Relaxed surfaces of BaSc2F8 (C2)

Miller indices refer to the conventional cell with roughly a = 14.3 Å, b = 4.9 Å, c = 5.0 Å, beta = 100.8°. A slab's termination, or an adsorbate's site, needn't be the most stable one. Unless it was free, the lattice is the bulk crystal's, which may come from another functional.

A (201) slab (3 Ba, 24 F and 6 Sc atoms), relaxed in r2SCAN:
33
Lattice="4.8007 0 0 2.4003 9.3059 0 0 0 26.3544" pbc="T T F"
F 1.823 2.748 7.924
F 4.186 7.649 8.379
F 1.724 5.6 8.62
Sc 5.608 3.838 9.137
F 4.525 2.209 9.485
Ba 2.321 0.672 9.62
Sc 3.008 6.785 9.638
F 4.103 5.044 9.689
F 6.915 8.553 9.706
F 1.899 3.385 10.648
F 4.348 7.55 11.053
F 1.993 6.171 11.373
F 1.838 1.106 12.198
F 6.551 8.754 12.545
Sc 5.457 7.01 12.69
F 4.643 5.2 12.825
Ba 2.417 3.752 13.177
F 4.643 2.303 13.53
Sc 0.656 0.494 13.664
F 4.151 8.055 13.81
F 1.838 6.398 14.157
F 1.993 1.333 14.981
F 6.748 9.26 15.301
F 1.899 4.119 15.707
F 4.515 8.257 16.649
Sc 3.008 0.719 16.717
F 4.103 2.46 16.666
Ba 2.321 6.832 16.734
F 4.525 5.295 16.869
Sc 5.608 3.666 17.217
F 1.724 1.904 17.734
F 6.587 9.161 17.975
F 1.823 4.756 18.431

A (403) slab (8 Ba, 64 F and 16 Sc atoms), relaxed in r2SCAN:
88
Lattice="4.8007 0 0 2.4003 24.9241 0 0 0 28.3718" pbc="T T F"
F 4.295 0.775 8.112
F 4.212 5.21 8.183
F 4.934 23.248 8.197
Sc 5.394 24.739 9.181
F 4.085 7.93 9.269
F 1.761 9.959 9.323
F 2.085 1.543 9.405
Sc 3.189 6.11 9.535
F 1.805 14.345 9.484
Ba 4.704 2.944 9.578
F 2.113 4.446 9.65
F 1.662 7.198 10.238
Sc 5.383 8.93 10.447
F 1.691 17.069 10.576
F 4.16 19.127 10.648
F 4.384 0.253 10.654
F 4.496 10.666 10.782
Sc 5.587 15.25 10.835
Ba 2.297 12.071 10.882
F 4.434 23.831 10.852
F 4.275 5.44 10.971
F 4.502 13.593 10.953
F 4.072 16.353 11.547
Sc 2.98 18.078 11.755
F 1.926 9.468 11.957
F 4.371 8.061 12.075
F 2.079 19.806 12.103
F 2.217 22.689 12.068
F 4.202 2.967 12.204
Ba 4.7 21.243 12.16
Sc 3.058 24.485 12.239
F 1.73 1.317 12.288
F 1.873 14.573 12.269
F 4.319 18.616 13.272
F 2.217 6.881 13.355
F 1.972 17.191 13.376
F 4.12 0.418 13.457
Ba 4.782 5.424 13.538
Sc 3.03 8.688 13.496
F 1.805 12.105 13.511
Sc 3.027 2.157 13.581
F 4.115 10.433 13.613
F 4.212 23.677 13.617
F 2.217 3.962 13.717
F 4.617 16.003 14.655
F 1.715 9.532 14.759
Ba 2.382 14.541 14.834
Sc 5.428 17.808 14.791
F 4.212 21.212 14.755
F 4.205 7.86 14.861
Sc 5.43 11.277 14.876
F 6.52 19.547 14.915
F 4.372 2.774 14.995
F 4.617 13.084 15.017
F 1.918 1.349 15.1
F 4.273 5.392 16.103
F 4.131 18.648 16.084
Sc 3.058 20.404 16.133
F 1.802 16.998 16.168
Ba 4.7 23.646 16.212
F 4.48 0.159 16.269
F 1.971 11.904 16.297
F 2.217 22.2 16.304
F 4.327 10.497 16.415
Sc 0.58 1.887 16.617
F 1.671 3.612 16.824
F 2.102 6.372 17.419
F 1.874 14.525 17.401
Sc 3.187 4.715 17.536
Ba 4.697 7.894 17.489
F 4.434 21.059 17.52
F 2.095 9.299 17.59
F 1.76 0.838 17.723
F 1.984 19.712 17.718
F 4.091 2.896 17.796
Sc 2.982 11.035 17.925
F 4.062 12.767 18.134
F 4.513 15.519 18.722
Sc 5.589 13.855 18.837
Ba 2.304 17.021 18.794
F 4.205 5.62 18.888
F 4.162 10.006 19.049
F 4.485 18.422 18.967
F 1.684 12.035 19.103
Sc 5.394 20.15 19.191
F 1.812 14.755 20.189
F 4.934 21.641 20.175
F 1.895 19.19 20.26

A (100) slab (4 Ba, 32 F and 8 Sc atoms), relaxed in r2SCAN:
44
Lattice="6.8655 0 0 0.1518 6.8638 0 0 0 29.6978" pbc="T T F"
Ba 6.709 0.018 8.351
F 0.941 4.729 9.037
F 4.515 1.18 9.088
F 1.053 2.025 9.077
F 4.828 5.504 9.159
Sc 1.002 3.399 10.496
Sc 4.295 6.778 10.55
F 2.295 6.693 10.582
F 5.883 3.233 10.74
F 2.984 3.541 10.743
F 6.239 0.091 10.837
F 4.15 1.347 12.031
F 1.121 1.964 11.999
F 0.872 4.816 12.031
F 4.543 5.396 12.044
Sc 4.437 3.395 12.166
Sc 0.864 0.001 12.255
F 5.817 3.027 13.52
F 2.467 6.509 13.488
F 3.154 3.293 13.692
F 6.632 6.734 13.751
Ba 4.24 0.851 14.849
Ba 0.944 4.221 14.849
F 5.323 5.454 15.946
F 1.822 1.991 16.006
F 5.489 2.749 16.209
F 2.181 6.186 16.178
Sc 5.165 4.207 17.443
Sc 1.692 0.71 17.531
F 6.555 0.648 17.653
F 3.747 0.953 17.667
F 3.197 3.994 17.699
F 0.351 4.306 17.667
F 5.108 5.7 18.86
F 1.579 2.167 18.955
F 1.974 6.126 18.958
Sc 5.179 0.927 19.148
F 5.308 2.924 19.115
Sc 1.765 4.145 19.202
F 6.441 0.367 20.539
F 3.906 0.584 20.61
F 3.137 4.063 20.621
F 0.436 4.235 20.661
Ba 5.171 5.228 21.346

A (111) slab (8 Ba, 64 F and 16 Sc atoms), relaxed in r2SCAN with the first 32 atoms held:
88
Lattice="7.4627 0 0 -1.4024 13.6591 0 0 0 28.6497" pbc="T T F"
F -0.53 5.223 12.361
F -1.232 12.052 12.361
Sc -0.235 3.179 12.543
Sc -0.936 10.009 12.543
F 7.257 1.184 12.642
F 6.556 8.013 12.642
F 5.312 3.159 13.316
F 4.611 9.989 13.316
Ba 1.999 6.009 13.402
Ba 1.298 12.839 13.402
F 4.793 6.247 13.895
F 4.092 13.077 13.895
F 0.461 3.564 14.325
F -0.24 10.394 14.325
F 3.22 1.453 14.713
F 2.519 8.282 14.713
F 3.033 4.137 14.988
F 2.332 10.966 14.988
Sc 4.518 2.879 15.128
F 0.044 6.728 15.079
Sc 3.817 9.708 15.128
F -0.657 13.557 15.079
F 6.089 1.609 15.574
F 5.388 8.439 15.574
Sc 5.684 6.395 15.756
Sc 4.983 13.225 15.756
F 5.713 4.399 15.855
F 5.012 11.229 15.855
F 3.768 6.375 16.529
F 3.067 13.205 16.529
Ba 1.157 2.396 16.614
Ba 0.455 9.225 16.614
F -0.746 8.247 7.784
F 0.237 1.233 7.927
F 5.716 3.125 8.151
F 1.875 3.54 8.283
F 4.365 9.99 8.337
F -0.468 11.705 8.39
F 2.095 7.634 8.524
F 2.984 0.578 8.556
Sc 6.221 9.919 8.73
Sc 0.069 3.058 8.83
F -0.001 5.178 8.925
Sc 0.394 7.099 9.194
Sc -0.129 13.65 9.193
F 0.351 9.216 9.743
Ba 3.758 2.787 9.891
F 5.96 7.166 10.123
F 5.423 13.378 10.064
F 1.162 1.816 10.157
Ba 2.837 9.509 10.46
F 6.461 3.111 10.64
F 5.58 10.013 10.661
F 0.69 12.976 10.818
F 1.203 6.999 10.977
F 4.198 5.029 11.361
F 3.39 11.844 11.58
F 4.558 0.901 11.689
F 1.573 3.704 11.925
Sc 5.382 6.471 11.908
F 3.788 7.651 11.934
Sc 4.659 13.306 11.888
F 0.94 10.336 12.055
F 3.256 9.421 17.092
F 4.026 2.647 17.17
F 7.093 0.008 17.565
F 6.311 6.733 17.584
F 0.826 11.698 17.657
F 1.724 4.571 17.943
F 1.402 7.228 18.09
F 2.301 0.788 18.26
F 6.761 3.149 18.257
F 5.848 9.855 18.253
Sc 2.979 6.111 18.404
Sc 2.202 12.959 18.385
F 3.797 11.715 18.714
F 4.483 4.738 18.819
Sc 5.006 2.768 18.952
Sc 3.902 9.634 19.062
F 4.112 7.604 19.206
F 4.831 0.833 19.252
F 2.035 9.666 19.469
Ba -1.046 12.046 19.492
Ba -0.246 5.522 19.559
F 1.378 12.602 20.132
F 2.179 5.77 20.207
F 5.721 3.376 20.636
F 4.866 10.252 20.659
